Relaxed structures: amorphous In86Si9Zn5 oxide

A learned potential made each cell by melting and quenching, and DFT then relaxed it at 0 K.

A cell of the glass, with its volume free (In34O61Si4Zn2), relaxed in r2SCAN+rVV10:
101
Lattice="11.044 0 0 0 11.044 0 0 0 11.044" pbc="T T T"
O 9.249 0.595 0.1
O 4.314 2.869 0.408
O 6.577 1.484 0.469
In 2.14 9.901 0.71
O 6.406 4.139 0.814
In 10.882 7.093 0.81
O 1.076 0.71 0.955
O 3.701 0.173 1.186
Si 5.739 2.705 1.168
O 0.252 9.135 1.169
O 7.236 7.096 1.302
O 3.431 8.264 1.311
In 2.517 2.194 1.39
In 8.154 5.151 1.365
Si 3.256 6.608 1.43
O 1.676 6.396 1.748
O 6.111 10.266 1.718
In 7.966 0.441 1.848
In 5.58 8.203 1.773
O 10.103 5.581 1.896
O 8.424 2.531 2.221
O 4.475 6.226 2.442
O 8.602 9.611 2.512
O 2.644 3.977 2.559
O 5.58 2.378 2.767
O 11.043 2.889 2.921
In 0.75 4.786 2.862
In 4.755 0.276 2.978
In 10.609 9.962 2.986
Si 9.621 2.347 3.343
O 7.592 5.109 3.38
O 9.661 0.733 3.625
O 3.144 1.525 3.636
Zn 7.007 3.364 3.903
O 5.79 8.276 3.902
O 1.44 10.031 3.859
In 6.014 6.159 4.116
In 3.753 3.464 4.164
O 6.76 0.2 4.27
O 10.2 8.198 4.27
In 7.944 9.021 4.44
O 8.807 2.914 4.714
O 0.319 5.381 4.809
O 5.48 4.141 5.04
O 4.326 10.516 4.989
In 2.102 0.502 5.139
In 9.635 6.268 5.345
O 7.794 7.127 5.333
In 0.938 8.523 5.31
O 2.622 7.332 5.352
Si 5.814 10.922 5.598
In 8.333 1.2 5.697
In 4.387 8.394 5.766
O 0.528 1.652 5.96
O 2.775 4.086 5.972
O 8.983 10.242 5.953
O 5.321 6.537 6.144
O 6.368 9.577 6.309
O 6.092 1.211 6.474
In 1.522 5.781 6.495
O 1.32 10.065 6.696
O 3.224 1.194 6.925
O 0.05 7.288 6.919
In 4.366 4.958 7.104
O 8.851 5.298 7.15
In 10.725 0.279 7.34
In 7.139 6.45 7.284
In 1.748 2.649 7.398
O 8.827 1.173 7.713
O 3.987 8.987 7.725
In 7.971 9.973 7.856
O 0.706 4.344 8.018
In 4.914 1.74 8.179
O 2.837 6.183 8.18
In 2.63 10.514 8.315
O 7.736 8.025 8.391
O 3.704 3.595 8.627
O 10.081 9.878 8.718
O 1.031 1.106 8.81
O 5.577 5.977 8.758
In 0.11 8.085 8.857
O 6.372 2.992 8.956
In 9.799 4.857 8.965
In 4.003 7.621 9.293
O 6.894 11 9.293
O 4.013 0.439 9.5
In 7.952 1.766 9.637
In 2.003 4.891 9.739
O 1.978 8.972 9.751
O 9.579 3.023 9.88
O 0.326 6.231 9.923
In 5.255 4.402 10.093
O 8.284 5.514 10.269
In 7.523 7.48 10.348
O 9.563 8.078 10.542
O 5.512 8.508 10.544
In 0.043 1.83 10.59
Zn 9.851 9.918 10.8
In 5.413 10.687 10.761
O 3.577 5.986 10.92
O 1.401 3.395 11.02

A cell of the glass, with its volume free (In34O59Si3Zn2), relaxed in r2SCAN+rVV10:
98
Lattice="10.9083 0 0 0 10.9083 0 0 0 10.9083" pbc="T T T"
O 0.606 4.133 0.124
O 3.743 4.603 0.099
O 4.423 7.836 0.052
In 7.603 4.495 0.34
In 7.914 7.7 0.64
O 0.129 1.13 0.894
O 0.643 9.266 1.14
O 6.13 9.122 1.332
O 8.908 3.261 1.391
In 0.184 7.225 1.445
In 2.27 4.127 1.47
O 8.055 0.382 1.605
O 3.728 2.521 1.604
O 2.039 6.267 1.634
Si 5.01 7.933 1.566
O 6.255 3.663 1.697
O 3 0.182 1.811
In 10.025 10.494 1.893
O 5.933 6.68 2.055
O 9.495 6.084 2.446
O 8.676 8.693 2.403
Si 3.974 1.262 2.588
O 5.545 0.781 2.682
In 7.304 2.134 2.698
O 3.857 8.285 2.667
In 2.024 9.565 2.721
O 1.07 3.472 3.016
In 10.086 4.175 2.965
In 6.943 9.981 2.988
In 5.643 4.879 3.249
O 3.621 4.806 3.454
O 0.964 7.865 3.559
In 2.756 6.708 3.713
O 0.046 10.697 3.737
O 8.98 2.632 3.935
O 3.459 1.685 4.114
In 8.667 7.096 4.069
O 8.026 0.128 4.534
O 6.227 3.022 4.477
O 7.028 5.781 4.571
In 2.288 3.582 4.693
O 7.057 8.656 4.845
O 2.441 9.814 4.804
O 9.68 5.061 5.012
In 9.989 1.197 5.08
O 1.74 5.608 5.265
In 0.458 9.005 5.315
In 8.015 3.84 5.437
O 5.632 10.646 5.449
Zn 1.893 0.666 5.517
O 4.14 7.257 5.539
Si 7.183 10.151 5.649
Zn 6.069 7.036 5.738
O 9.681 7.842 5.742
In 4.88 1.932 5.833
O 0.947 2.352 5.806
In 4.003 9.402 6.09
In 10.891 6.045 6.404
O 0.105 10.752 6.417
O 3.448 3.628 6.519
O 3.312 0.631 6.802
O 8.931 2.02 6.792
O 1.416 7.808 6.94
In 3.022 5.878 6.952
O 6.977 4.141 7.129
O 7.94 10.131 7.062
O 6.9 7.221 7.507
O 5.712 1.478 7.653
In 1.85 2.797 7.846
O 1.181 4.872 7.923
In 8.712 8.366 7.889
O 9.568 6.403 8.039
O 4.757 9.325 7.993
In 9.889 0.505 8.075
In 7.393 2.396 8.285
In 7.673 5.466 8.465
O 4.081 6.422 8.582
In 4.229 0.33 8.699
In 1.198 8.794 8.793
O 10.169 9.488 8.856
O 0.424 1.731 9.023
In 5.587 7.823 9.117
O 3.077 2.065 9.533
O 2.487 10.179 9.538
O 8.545 1.181 9.637
O 9.057 4.161 9.559
In 10.776 5.518 9.612
O 6.473 3.539 9.779
O 7.413 8.927 9.809
O 1.241 7.11 9.968
O 6.941 6.27 10.297
In 3.058 6.37 10.435
O 5.34 0.778 10.46
In 10.095 2.573 10.633
In 7.148 10.83 10.618
In 4.766 2.855 10.669
In 1.84 0.759 10.763
O 9.675 6.915 10.857

A cell of the glass, with its volume free (In34O61Si4Zn2), relaxed in r2SCAN+rVV10:
101
Lattice="10.9422 0 0 0 10.9422 0 0 0 10.9422" pbc="T T T"
O 6.452 10.618 0.007
In 8.158 3.223 0.102
O 3.591 2.675 0.192
O 3.857 8.561 0.227
O 10.164 3.755 0.325
In 10.935 5.637 0.425
In 5.26 1.286 0.614
In 5.825 8.789 0.775
O 1.922 6.149 0.883
In 3.568 4.9 1.043
O 8.741 1.416 1.139
O 0.682 8.949 1.335
O 7.463 4.707 1.358
O 7.422 7.628 1.441
In 9.471 8.341 1.416
O 3.794 0.289 1.631
In 2.515 7.964 1.734
O 0.83 0.82 1.777
In 10.497 2.462 1.894
In 2.678 2.019 2.118
O 1.314 3.636 2.265
O 10.118 6.443 2.25
O 4.163 6.502 2.379
O 6.224 1.675 2.476
O 3.975 3.652 2.625
In 7.777 0.304 2.757
O 6.163 9.736 2.761
O 9.324 9.817 2.909
In 8.443 5.446 2.994
O 2.46 9.239 3.436
In 0.482 10.1 3.356
O 9.878 3.684 3.537
In 4.211 10.455 3.466
In 5.526 3.124 3.787
In 0.879 4.656 4.022
Si 4 6.411 3.995
O 3.063 1.263 4.064
Zn 6.679 8.44 4.07
O 7.217 4.215 4.279
O 2.376 6.3 4.325
O 7.719 6.837 4.411
O 4.725 7.822 4.418
O 8.303 1.083 4.693
O 0.563 0.807 4.761
O 4.712 5.243 4.916
In 8.766 3.011 5.11
Si 1.943 1.563 5.198
O 10.623 5.883 5.225
O 10.913 8.983 5.277
O 1.881 3.204 5.369
O 5.023 10.476 5.353
O 5.015 2.589 5.702
In 9.238 7.653 5.655
O 7.606 9.131 5.811
In 6.627 5.596 5.991
In 1.225 7.119 6
In 4.22 8.778 6.193
In 8.255 0.043 6.493
In 3.665 3.962 6.502
O 2.376 0.821 6.62
O 8.154 4.076 6.724
O 2.3 8.707 6.804
In 0.829 10.283 6.799
In 4.756 0.855 6.946
O 5.346 7.214 7.016
O 2.218 5.463 7.117
O 8.003 6.7 7.243
O 10.164 0.723 7.296
O 10.487 7.323 7.416
O 6.795 1.125 7.505
O 10.559 3.375 7.654
O 5.45 4.629 7.732
In 6.841 8.485 7.831
In 9.593 5.289 7.96
O 4.759 9.779 8.046
O 3.973 2.421 8.162
In 7.024 3.093 8.169
Si 10.277 1.985 8.383
O 8.413 9.738 8.372
Si 1.975 5.631 8.747
In 4.858 6.39 8.895
O 0.875 9.551 8.905
O 2.858 6.997 9.086
In 10.048 8.452 9.106
O 8.812 1.965 9.159
O 0.434 5.688 9.226
In 3.074 9.209 9.255
In 2.392 2.114 9.436
O 8.046 4.684 9.397
O 0.411 1.576 9.546
O 2.689 4.362 9.459
Zn 4.739 3.617 9.645
O 6.324 7.7 9.739
In 8.186 0.169 10.048
O 2.687 0.143 10.083
O 6.34 2.488 10.168
O 9.443 7.045 10.528
O 5.164 5.29 10.633
O 9.69 9.88 10.747
In 7.382 6.176 10.804
In 0.763 10.641 10.887

A cell of the glass, with its volume free (In34O59Si3Zn2), relaxed in r2SCAN+rVV10:
98
Lattice="10.8185 0 0 0 10.8185 0 0 0 10.8185" pbc="T T T"
O 4.956 3.05 0.188
In 0.325 3.461 0.225
O 9.551 4.88 0.44
O 7.97 2.494 0.515
O 3.629 5.983 0.5
Si 2.009 5.743 0.619
O 7.007 9.189 0.623
In 6.059 1.439 0.825
O 9.375 8.082 0.76
In 5.861 7.215 0.855
O 9.188 10.699 1.017
O 1.14 7 1.145
O 4.398 0.181 1.16
O 1.459 9.758 1.189
Si 8.412 9.283 1.419
In 4.138 4.167 1.691
O 1.927 4.48 1.707
O 10.643 2.386 1.959
In 9.296 6.157 1.984
O 4.495 7.978 2.15
In 0.035 0.271 2.33
O 7.374 6.917 2.268
In 8.646 2.774 2.609
O 6.721 1.784 2.826
In 1.549 8.055 2.901
Zn 1.621 2.828 2.978
O 5.559 4.73 3.038
O 8.32 9.371 3.026
O 3.829 2.629 3.132
In 3.723 0.538 3.161
O 1.665 0.91 3.414
O 8.761 4.656 3.477
O 10.42 6.937 3.533
Si 4.627 8.693 3.574
O 0.232 9.504 3.735
O 5.443 10.096 3.732
O 3.082 9.266 3.773
In 6.892 5.955 4.005
O 9.255 1.239 4.1
In 7.314 0.189 4.209
O 2.214 6.571 4.262
In 5.521 3.118 4.423
O 1.364 3.614 4.668
In 0.466 5.409 4.708
O 5.203 7.627 4.705
In 9.424 8.468 4.73
In 1.473 10.393 5.24
O 3.362 0.884 5.409
O 6.5 1.662 5.524
O 7.999 6.99 5.513
O 4.097 4.274 5.75
O 6.778 4.592 5.668
In 3.611 6.438 5.748
O 7.922 9.668 5.711
In 9.759 1.818 6.056
In 2.598 2.744 6.09
O 10.085 3.788 6.355
O 10.61 9.233 6.356
In 8.62 5.197 6.52
O 10.653 6.308 6.469
In 6.519 8.283 6.477
O 2.625 9.113 6.524
O 0.844 1.104 6.602
In 3.781 10.747 7.231
O 5.161 6.804 7.276
In 5.482 4.525 7.388
O 2.316 6.269 7.452
In 1.086 7.997 7.458
Zn 9.207 9.837 7.544
O 5.702 10.058 7.475
O 8.631 0.91 7.624
In 6.561 1.457 7.599
O 4.498 2.074 7.715
O 1.832 3.234 7.974
In 0.51 4.91 8.03
O 7.034 3.43 8.264
O 7.851 8.519 8.336
O 9.139 5.234 8.545
In 1 1.264 8.799
O 4.266 4.787 8.977
O 10.583 7.533 9.011
O 2.892 0.257 9.064
In 3.716 6.765 9.05
O 10.472 10.441 9.313
O 10.157 2.576 9.411
In 3.523 2.89 9.439
In 6.366 9.501 9.424
O 2.273 8.311 9.507
In 8.707 7.026 9.558
O 6.787 0.681 9.731
In 8.918 0.996 9.947
In 7.93 4.133 9.999
O 1.368 5.156 10.057
O 4.835 8.314 10.088
O 6.999 6.081 10.298
In 0.412 8.732 10.527
O 1.913 2.19 10.591
In 3.256 9.809 10.725

A cell of the glass, with its volume free (In34O61Si4Zn2), relaxed in r2SCAN+rVV10:
101
Lattice="10.9196 0 0 0 10.9196 0 0 0 10.9196" pbc="T T T"
O 2.91 0.348 0.207
In 9.86 0.678 0.208
In 1.526 9.534 0.46
Si 4.516 0.125 0.591
In 6.919 2.462 0.618
O 9.07 4.771 0.561
O 0.448 2.591 0.65
In 10.376 6.571 0.857
O 6.471 7.41 1.023
Zn 4.314 4.255 1.295
O 6.281 4.4 1.297
In 4.372 7.459 1.353
O 8.762 1.903 1.544
In 1.844 1.569 1.733
O 0.246 10.797 1.676
O 2.849 8.753 1.823
O 7.805 9.817 1.913
O 0.577 5.149 2.021
O 4.794 0.179 2.181
In 10.085 3.531 2.164
O 3.243 3.008 2.269
O 3.801 5.744 2.399
O 9.267 7.112 2.576
O 6.408 2.178 2.758
In 7.399 8.056 2.928
In 7.719 0.556 3.109
O 2.321 0.354 3.294
O 5.249 8.291 3.331
In 6.719 4.208 3.472
In 2.146 5.08 3.498
In 3.751 9.774 3.518
In 4.377 1.929 3.621
O 0.599 2.472 3.565
In 0.342 10.878 3.819
O 8.837 3.944 3.933
O 6.972 6.219 4.003
O 9.37 0.785 4.348
In 9.373 6.062 4.305
O 6.415 0.013 4.73
O 0.099 8.988 4.657
O 5.269 3.484 4.829
O 0.553 5.862 4.84
O 2.582 3.434 4.996
In 5.177 6.975 5.003
Si 1.22 2.549 5.115
O 8.025 8.985 5.084
O 3.977 0.625 5.219
O 3.271 6.124 5.188
O 3 8.9 5.229
In 1.479 7.598 5.612
In 9.15 2.473 5.726
O 1.261 1.044 5.762
Si 6.771 9.753 5.797
O 0.182 3.347 6.07
In 9.775 9.67 6.166
In 3.979 4.497 6.335
O 9.126 6.522 6.259
O 5.757 8.553 6.282
In 5.468 1.361 6.396
O 7.254 2.269 6.718
O 5.922 5.739 6.688
In 2.717 10.375 6.666
O 9.552 0.715 7.001
In 10.665 5.265 7.033
O 8.998 3.929 7.318
O 0.747 9.842 7.336
O 6.792 10.546 7.264
O 0.781 7.074 7.546
In 7.575 7.181 7.522
O 4.805 3.041 7.629
In 6.788 4.136 7.804
O 8.934 8.818 7.845
O 4.262 0.316 7.968
In 0.405 0.834 8.16
O 3.183 5.363 8.188
O 3.155 8.773 8.157
In 8.042 1.025 8.416
In 5.068 9.295 8.538
O 1.927 2.139 8.714
O 8.04 5.635 8.937
Zn 2.299 7.212 8.871
In 10.547 8.429 9.026
O 6.529 8.03 9.147
In 3.92 1.98 9.198
O 0.133 4.974 9.183
O 9.962 1.931 9.382
O 7.364 2.812 9.52
In 9.252 3.92 9.484
O 5.607 4.983 9.548
Si 4.044 5.292 9.566
O 0.195 10.349 9.913
In 1.343 3.629 10.025
O 7.984 0.084 10.266
O 3.405 3.948 10.402
O 3.695 6.646 10.389
O 0.972 7.653 10.522
O 9.114 7.783 10.598
O 5.153 1.506 10.839
In 7.181 5.862 10.797
In 7.404 9.08 10.808
O 5.122 9.734 10.771
